Relaxed point defects in CdZnSn2O6 (R3)

Each is one defect in a periodic cell, named by the atoms that it adds and removes. Nearby atoms may have rearranged, and its site needn't be the most stable one. Unless it was free, the lattice is the bulk crystal's, which may come from another functional.

Sn in place of one O atom (Cd6O35Sn13Zn6, charge +5, atomic moments summing to 0.7 μB), loosely relaxed in r2SCAN:
60
Lattice="-2.6996 7.7932 -4.8123 -5.3993 6.2345 4.8123 5.3993 6.2345 4.8123" pbc="T T T"
O -1.476 9.258 -3.673
O -2.051 6.112 -3.623
Sn -2.658 7.827 -2.738
O -1.057 7.814 -1.388
O -3.542 9.202 -1.363
O -0.819 4.542 -1.301
O -0.824 10.828 -1.098
Zn -2.776 10.897 -0.875
Zn -0.167 6.3 -0.561
Cd -2.749 7.768 0.409
Cd -5.38 12.484 0.436
Cd -0.122 3.081 0.496
O -4.336 10.612 1.027
O -2.118 12.464 1.043
O -1.519 6.037 1.126
Cd 0.04 12.518 1.092
O -2.156 3.015 1.163
O 0.693 7.571 1.156
O -4.864 7.67 1.226
O -1.642 9.498 1.151
O 1.134 10.708 1.223
O -4.443 14.386 1.174
O 0.967 14.42 1.164
O -1.529 15.384 1.239
O 1.117 4.788 1.392
Sn -2.725 4.697 2.088
Sn -2.685 10.875 2.101
Sn 0.078 9.259 2.151
Sn -5.463 9.379 2.162
Sn -2.703 14.06 2.164
Sn -0.02 6.247 2.586
Sn 2.706 10.927 2.615
Sn -5.381 15.553 2.604
Sn -0.015 15.614 2.634
Sn 2.668 4.621 2.87
O -1.037 4.689 3.405
O 1.863 12.607 3.418
O -0.846 17.306 3.447
O -3.428 6.143 3.464
O -0.787 7.926 3.507
O 4.566 7.926 3.483
O 1.649 9.402 3.522
O -1.046 10.925 3.531
O -3.556 12.389 3.467
O -1.041 13.983 3.508
O -3.533 15.479 3.487
O 1.789 6.241 3.583
O -3.545 9.543 3.578
Zn -2.615 7.719 4.307
Zn 0.136 12.533 4.338
Zn 2.686 7.841 4.4
Zn -2.635 17.164 4.381
Sn -2.709 10.998 4.841
Cd 0.118 9.312 5.336
Cd -2.676 14.123 5.253
O 0.798 11.312 6.012
O -1.791 15.914 6.006
O -1.986 9.552 6.185
Sn 0.129 12.544 7.556
O -0.915 11.065 8.454

Sn in place of one O atom (Cd6O35Sn13Zn6, charge -1, atomic moments summing to 0.7 μB), loosely relaxed in r2SCAN:
60
Lattice="-2.6996 7.7932 -4.8123 -5.3993 6.2345 4.8123 5.3993 6.2345 4.8123" pbc="T T T"
Sn -2.672 7.823 -2.665
O -3.59 9.381 -1.317
O -0.833 11.182 -1.349
O -0.971 4.337 -1.244
Sn -0.633 7.57 -0.772
Zn 0.502 5.475 -0.571
Zn -2.659 10.979 -0.565
Cd -2.971 7.789 0.476
Cd 0.071 12.505 0.49
Cd -0.122 2.946 0.58
Cd -5.413 12.544 0.552
O -2.042 12.327 1.101
O 3.254 12.289 1.122
O -4.34 14.381 1.12
O -1.472 15.377 1.111
O -2.165 3.069 1.206
O -1.752 9.599 1.172
O 1.098 10.681 1.171
O 0.997 14.391 1.184
O 0.849 4.901 1.25
O 0.693 7.714 1.334
O -4.335 10.756 1.264
O -1.704 6.142 1.388
Sn -2.617 14.015 2.094
Sn -2.758 4.703 2.25
Sn 2.66 4.774 2.173
Sn -5.467 9.342 2.2
Sn -0.009 9.361 2.229
Sn -2.649 10.859 2.481
Sn -5.258 15.764 2.549
Sn -0.081 6.264 2.632
Sn 2.632 10.923 2.594
Sn 0 15.627 2.593
O -3.264 15.588 3.342
O 1.684 12.496 3.448
O -0.966 14.028 3.43
O -1.057 4.712 3.547
O -3.626 6.136 3.546
O 1.8 6.179 3.461
O -0.877 7.938 3.535
O 4.513 7.859 3.51
O -3.777 9.44 3.51
O 1.645 9.384 3.529
O -0.871 10.754 3.498
O -3.233 12.512 3.487
O -0.819 17.278 3.519
Zn -2.753 7.823 4.318
Zn 2.644 7.809 4.301
Zn -0.111 12.413 4.317
Zn -2.651 17.197 4.352
Cd -2.708 14.099 5.201
Cd 0.035 9.334 5.329
O -4.15 7.642 5.886
O -2.047 9.373 5.986
O -1.605 12.34 5.995
O 0.486 13.92 6.038
O -1.798 15.889 6.023
O 0.886 11.225 6.058
Sn -0.054 12.462 7.439
O -1.071 10.936 8.309

Sn in place of one Cd atom (Cd5O36Sn13Zn6, charge +2), loosely relaxed in r2SCAN:
60
Lattice="-2.6996 7.7932 -4.8123 -5.3993 6.2345 4.8123 5.3993 6.2345 4.8123" pbc="T T T"
O -2.092 6.094 -3.586
O -1.548 9.182 -3.585
Sn -2.702 7.794 -2.737
O -0.83 4.583 -1.298
O -0.862 11.03 -1.318
O -1.126 7.814 -1.211
O -3.509 9.155 -1.212
Zn 0.073 6.215 -0.48
Zn -2.724 11.002 -0.506
Sn -2.698 7.793 0.305
Cd 0.016 3.131 0.48
Cd -5.408 12.457 0.481
Cd -0.007 12.477 0.462
O -2.049 2.999 1.248
O 0.902 5.021 1.199
O -1.703 6.23 1.194
O -4.546 7.708 1.199
O 0.608 7.683 1.191
O -1.839 9.431 1.197
O -4.25 10.71 1.177
O -2.091 12.298 1.18
O 0.927 14.351 1.208
O -1.559 15.376 1.22
O 1.125 10.75 1.262
O -4.499 14.306 1.26
Sn -2.719 4.681 2.173
Sn 2.699 4.702 2.154
Sn 0.005 9.333 2.193
Sn -5.387 9.356 2.179
Sn -2.705 14.002 2.177
Sn 0.012 6.277 2.613
Sn -2.722 10.888 2.591
Sn 2.716 10.896 2.63
Sn -5.397 15.61 2.633
Sn -0.02 15.576 2.626
O -1.039 4.727 3.432
O -0.869 10.765 3.439
O -3.549 6.104 3.52
O 1.877 6.137 3.479
O -0.82 7.901 3.53
O -3.737 9.364 3.51
O 1.683 9.363 3.523
O -3.51 12.56 3.492
O -1.012 14.004 3.503
O -3.549 15.462 3.516
O -0.827 17.247 3.505
O 1.922 12.649 3.602
Zn -2.7 7.79 4.347
Zn 2.718 7.798 4.332
Zn -0.07 12.4 4.319
Zn -2.706 17.133 4.334
Cd -0.004 9.322 5.332
Cd -2.7 14.042 5.307
O -2.097 9.246 6.022
O 0.937 11.214 5.994
O -1.509 12.309 5.992
O -1.742 15.884 6.03
Sn 0.017 12.443 7.42
O -1.031 10.907 8.302
O -0.799 14.122 8.255

Sn in place of one Zn atom (Cd6O36Sn13Zn5, charge +2), loosely relaxed in r2SCAN:
60
Lattice="-2.6996 7.7932 -4.8123 -5.3993 6.2345 4.8123 5.3993 6.2345 4.8123" pbc="T T T"
O -2.074 6.137 -3.616
O -1.517 9.217 -3.627
Sn -2.712 7.795 -2.65
O -3.521 9.262 -1.355
O -0.833 4.55 -1.326
O -1.041 7.785 -1.324
O -0.829 11.035 -1.33
Zn -0.002 6.216 -0.482
Zn -2.7 10.912 -0.476
Cd -0.098 3.15 0.507
Cd -2.712 7.789 0.472
Cd -5.391 12.357 0.53
Cd 0.004 12.495 0.484
O -2.142 3.006 1.191
O 0.951 4.956 1.177
O -1.554 6.051 1.215
O -4.785 7.679 1.212
O 0.605 7.68 1.226
O -1.753 9.644 1.204
O -4.235 10.666 1.24
O 1.145 10.743 1.182
O -2.095 12.357 1.175
O -4.52 14.332 1.182
O 0.947 14.355 1.183
O -1.577 15.401 1.191
Sn -2.681 4.679 2.193
Sn 2.703 4.671 2.155
Sn -5.433 9.333 2.169
Sn 0.011 9.377 2.157
Sn -2.693 14.027 2.16
Sn 0.019 6.212 2.582
Sn -2.674 10.926 2.588
Sn 2.696 10.918 2.599
Sn -0.007 15.588 2.601
Sn -5.398 15.583 2.743
O -1.032 4.696 3.514
O 1.863 6.12 3.473
O -3.536 6.195 3.538
O -0.885 7.872 3.522
O 4.58 7.898 3.51
O -3.672 9.316 3.531
O 1.658 9.354 3.485
O -0.84 10.778 3.507
O -3.551 12.578 3.456
O 1.866 12.58 3.485
O -1.029 14.035 3.48
O -3.528 15.455 3.493
O -0.827 17.27 3.505
Zn 2.689 7.784 4.328
Zn -0.002 12.485 4.308
Zn -2.697 17.146 4.352
Sn -2.689 7.797 4.495
Cd 0.104 9.422 5.321
Cd -2.706 14.019 5.297
O -2.042 9.174 5.995
O -1.56 12.263 5.979
O -1.777 15.895 6.006
O 0.977 11.266 6.054
Sn -0.033 12.473 7.398
O -1.023 10.894 8.269

Zn in place of one Sn atom (Cd13O78Sn25Zn14, charge -2), loosely relaxed in r2SCAN:
130
Lattice="-2.6996 10.9104 4.8123 10.7985 -3.1173 4.8123 8.0989 7.7932 -4.8123" pbc="T T T"
Zn 8.112 7.791 -2.84
Sn 8.083 4.748 -2.231
Sn 5.48 9.334 -2.23
Sn 10.752 9.303 -2.229
O 4.539 4.551 -1.314
O 9.955 4.563 -1.325
O 7.204 6.314 -1.333
O 12.694 6.332 -1.315
O 4.38 7.807 -1.324
O 9.837 7.755 -1.334
O 7.274 9.32 -1.331
O 9.977 11.017 -1.323
O 7.077 12.505 -1.318
Zn 5.417 6.226 -0.502
Zn 10.803 6.249 -0.504
Zn 8.089 10.911 -0.499
Zn 2.663 1.561 -0.437
Zn 16.221 6.205 -0.436
Zn 5.426 15.621 -0.442
Cd 8.103 7.798 0.225
Cd 5.412 3.105 0.476
Cd 10.801 3.135 0.474
Cd 2.718 7.791 0.472
Cd 13.513 7.811 0.476
Cd 5.384 12.473 0.474
Cd 10.792 12.464 0.474
O 1.226 1.366 1.112
O 17.118 5.052 1.115
O 5.975 16.965 1.11
O 3.687 0.288 1.185
O 6.561 1.367 1.199
O 3.36 3 1.223
O 8.724 3.012 1.202
O 14.135 3.012 1.196
O 0.945 4.965 1.195
O 6.334 4.96 1.219
O 11.75 4.985 1.199
O 3.845 6.047 1.201
O 9.233 6.078 1.206
O 14.633 6.087 1.222
O 6.05 7.68 1.206
O 11.446 7.685 1.22
O 16.815 7.724 1.181
O 9.029 9.633 1.208
O 3.649 9.652 1.201
O 14.443 9.676 1.199
O 6.53 10.749 1.221
O 11.938 10.727 1.203
O 3.305 12.346 1.199
O 8.717 12.359 1.199
O 6.32 14.301 1.222
O 3.807 15.376 1.186
O 9.231 15.412 1.196
Sn 5.413 0 2.183
Sn 2.711 4.659 2.17
Sn 8.104 4.696 2.165
Sn 13.52 4.696 2.169
Sn 5.417 9.348 2.166
Sn 10.791 9.348 2.167
Sn 16.201 9.364 2.18
Sn 2.696 14.024 2.182
Sn 8.081 14.035 2.17
Sn 8.112 1.562 2.601
Sn 13.503 1.569 2.589
Sn 0.01 6.235 2.586
Sn 5.412 6.244 2.59
Sn 10.797 6.243 2.589
Sn 2.698 10.905 2.601
Sn 8.104 10.905 2.59
Sn 13.501 10.923 2.601
Sn 10.797 15.587 2.589
O 9.974 -1.445 3.459
O 7.097 -0.002 3.486
O 12.479 0.023 3.474
O 4.559 1.451 3.481
O 9.966 1.452 3.487
O 7.273 3.226 3.488
O 12.668 3.232 3.479
O 4.382 4.7 3.498
O 9.781 4.682 3.485
O 1.867 6.126 3.479
O 7.26 6.122 3.504
O 12.649 6.124 3.497
O -0.817 7.892 3.473
O 4.566 7.902 3.486
O 9.978 7.903 3.506
O 15.376 7.899 3.479
O 1.677 9.354 3.487
O 7.075 9.366 3.505
O 12.479 9.364 3.488
O -0.837 10.795 3.459
O 4.559 10.801 3.488
O 9.963 10.807 3.487
O 15.362 10.825 3.486
O 1.851 12.566 3.486
O 7.282 12.568 3.499
O 12.666 12.583 3.488
O 4.379 14.038 3.48
O 9.774 14.032 3.48
O 15.171 14.039 3.459
O 12.647 15.474 3.474
Zn 5.39 3.118 4.321
Zn 10.805 3.105 4.334
Zn 2.688 7.801 4.337
Zn 8.105 7.797 4.327
Zn 13.515 7.788 4.319
Zn 5.407 12.483 4.321
Zn 10.814 12.482 4.338
Cd 10.805 -0.064 5.343
Cd 8.093 4.676 5.294
Cd 10.811 9.347 5.295
Cd -0.053 9.388 5.342
Cd 5.405 9.366 5.295
Cd 13.562 14.067 5.343
O 9.245 2.941 6.003
O 6.009 4.57 6.005
O 11.433 4.56 6
O 3.635 6.532 6.002
O 9.044 6.534 5.999
O 6.54 7.614 5.998
O 11.946 7.596 6.005
O 3.327 9.236 6.005
O 8.727 9.243 6
O 6.355 11.225 6.004
O 11.736 11.212 6.006
O 9.241 12.299 6.003
Sn 5.398 6.244 6.986
Sn 10.801 6.229 6.985
Sn 8.11 10.916 6.985
Sn 8.102 7.797 7.399
